Relaxed structures: CuSn with Au on 5 of 10 Cu sites and Zn on 1 of 10 Sn sites

The cell and atoms relaxed within their starting symmetry. The learned potential PET-MAD chose the sites of any additives.

The crystal (Au5Cu5Sn9Zn), relaxed in r2SCAN:
20
Lattice="6.7409 -0.0063 0.1051 -0.0068 7.2756 0.0056 0.0686 -3.6316 8.23" pbc="T T T"
Cu 3.345 3.618 0.094
Sn 4.265 6.059 0.848
Sn 1.128 4.828 0.947
Cu 2.038 0.078 1.695
Au 5.319 3.604 1.784
Zn 2.937 2.439 2.441
Sn 6.546 1.232 2.646
Au 4.069 0.121 3.32
Cu 0.738 3.631 3.263
Sn 1.658 -1.199 4.049
Sn 5.174 4.854 4.261
Au 2.753 3.624 4.921
Cu 6.094 -0.034 5.036
Sn 0.305 2.423 5.653
Sn 3.827 1.21 5.888
Au 1.392 -0.021 6.614
Cu 4.77 3.618 6.659
Sn 2.541 -2.429 7.545
Sn 5.681 -1.229 7.464
Au 0.073 3.591 8.23
